Relaxed surfaces of Ba4Sr4PbHf2Fe4O16Br6 (Pmna)

Miller indices refer to the conventional cell with roughly a = 8.2 Å, b = 20.7 Å, c = 8.2 Å. A slab's termination, or an adsorbate's site, needn't be the most stable one. Unless it was free, the lattice is the bulk crystal's, which may come from another functional.

A (010) slab (8 Ba, 12 Br, 8 Fe, 4 Hf, 32 O, 2 Pb and 8 Sr atoms), relaxed in r2SCAN+U with the first 44 atoms held:
74
Lattice="8.1639 0 0 0 8.1681 0 0 0 33.8456" pbc="T T F"
Ba 2.041 2.042 12.901
Ba 6.123 2.042 12.922
Ba 2.041 6.126 12.901
Ba 6.123 6.126 12.922
O 0.024 0 12.969
O 4.058 0 12.955
O 0.024 4.084 12.955
O 4.058 4.084 12.969
O 6.122 0 15.04
O 6.123 4.084 15.04
Hf 0 0 15.066
O 2.041 0 15.091
Hf 4.082 0 15.066
O 0 2.043 15.066
O 4.082 2.042 15.066
Hf 0 4.084 15.066
O 2.04 4.084 15.091
Hf 4.082 4.084 15.066
O 0 6.126 15.066
O 4.082 6.127 15.066
O 4.106 0 17.176
O 8.14 0 17.163
Ba 2.041 2.042 17.21
Ba 6.123 2.042 17.231
O 4.106 4.084 17.163
O 8.14 4.084 17.176
Ba 2.041 6.126 17.21
Ba 6.123 6.126 17.231
Fe 4.093 0 19.093
Fe 8.154 0 19.062
Fe 4.092 4.084 19.062
Fe 8.153 4.084 19.093
O 2.032 0 19.309
O 8.153 2.033 19.344
O 4.093 2.051 19.344
O 2.05 4.084 19.309
O 4.093 6.117 19.344
O 8.153 6.135 19.344
O 6.132 0 19.381
O 6.114 4.084 19.381
Sr 2.041 2.042 20.834
Sr 2.041 6.126 20.834
Sr 6.123 2.042 20.938
Sr 6.123 6.126 20.938
Br 4.086 0 7.892
Br 8.161 0 7.892
Br 4.085 4.084 7.892
Br 8.16 4.084 7.892
Sr 2.041 2.042 9.248
Sr 2.041 6.126 9.248
Sr 6.123 2.042 9.257
Sr 6.123 6.126 9.257
O 2.041 0 10.778
O 6.123 0 10.797
O 0.002 2.04 10.788
O 4.08 2.044 10.788
O 2.041 4.084 10.778
O 6.122 4.084 10.797
O 0.002 6.128 10.788
O 4.08 6.124 10.788
Fe 0.002 0 11.055
Fe 4.08 0 11.05
Fe 0.002 4.084 11.05
Fe 4.08 4.084 11.055
Br 4.044 0 22.1
Br 0.038 4.084 22.1
Br 0.045 0 22.245
Br 4.037 4.084 22.245
Br 6.123 2.042 24.614
Br 6.123 6.126 24.614
Br 2.041 2.042 24.842
Br 2.041 6.126 24.842
Pb 8.152 0 25.233
Pb 4.094 4.084 25.233
